Relaxed structures from a DFT study of gaseous SiHFBr; name: bromofluorosilyl radical

They can include metastable forms and fragments. An ion may have rearranged or come apart. Learned potentials proposed many of the starting structures.

The neutral form of SiHFBr (1 Br, 1 F, 1 H and 1 Si atoms, doublet), relaxed in ωB97X-D3(BJ):
4
pbc="F F F"
Si 0.188 0.401 0.217
H 1.424 -0.12 -0.428
F -0.734 1.002 -0.946
Br -0.879 -1.283 1.157

The cation of SiHFBr (1 Br, 1 F, 1 H and 1 Si atoms, charge +1, singlet), relaxed in ωB97X-D3(BJ):
4
pbc="F F F"
Si 0.089 0.052 -0.073
H 1.464 -0.141 -0.527
F -0.62 1.312 -0.613
Br -0.933 -1.223 1.213

The anion of SiHFBr (1 Br, 1 F, 1 H and 1 Si atoms, charge -1, singlet), relaxed in ωB97X-D3(BJ):
4
pbc="F F F"
Si 0.209 0.648 0.334
H 1.31 -0.061 -0.48
F -0.839 0.89 -0.951
Br -0.679 -1.477 1.097
